Relaxed crystal structures

Ag2HgSnSeS3 (Cm), relaxed in r2SCAN+rVV10:
{"group": "Cm", "cell": {"a": 8.248, "b": 8.095, "c": 7.247, "beta": 124.25}, "sites": [["Ag", "4b", 0, 0.2255, 0], ["Hg", "2a", 0.467, 0, 0.4842], ["Sn", "2a", 0.9743, 0, 0.4834], ["Se", "2a", 0.3469, 0, 0.7519], ["S", "2a", 0.8492, 0, 0.7147], ["S", "4b", 0.3644, 0.2616, 0.2384]]}

HgAu2SnSeS3 (Cm), relaxed in r2SCAN+rVV10:
{"group": "Cm", "cell": {"a": 8.454, "b": 8.001, "c": 7.204, "beta": 125.71}, "sites": [["Au", "4b", 0, 0.1899, 0], ["Hg", "2a", 0.3392, 0, 0.4956], ["Sn", "2a", 0.9005, 0, 0.5133], ["Se", "2a", 0.272, 0, 0.7972], ["S", "2a", 0.7575, 0, 0.7261], ["S", "4b", 0.3254, 0.2575, 0.2682]]}

Ag2PbHgSeS3 (Cm), relaxed in r2SCAN+rVV10:
{"group": "Cm", "cell": {"a": 8.369, "b": 8.229, "c": 7.293, "beta": 124.76}, "sites": [["Ag", "4b", 0, 0.2295, 0], ["Hg", "2a", 0.4761, 0, 0.4803], ["Pb", "2a", 0.982, 0, 0.4863], ["Se", "2a", 0.3683, 0, 0.7576], ["S", "2a", 0.8534, 0, 0.7284], ["S", "4b", 0.3619, 0.2529, 0.2285]]}

Ag2MgSnSeS3 (Cm), relaxed in r2SCAN+rVV10:
{"group": "Cm", "cell": {"a": 8.11, "b": 7.988, "c": 7.25, "beta": 124.08}, "sites": [["Ag", "4b", 0, 0.2291, 0], ["Mg", "2a", 0.4936, 0, 0.478], ["Sn", "2a", 0.9931, 0, 0.4878], ["Se", "2a", 0.3695, 0, 0.7385], ["S", "2a", 0.8585, 0, 0.7126], ["S", "4b", 0.3748, 0.2552, 0.2491]]}
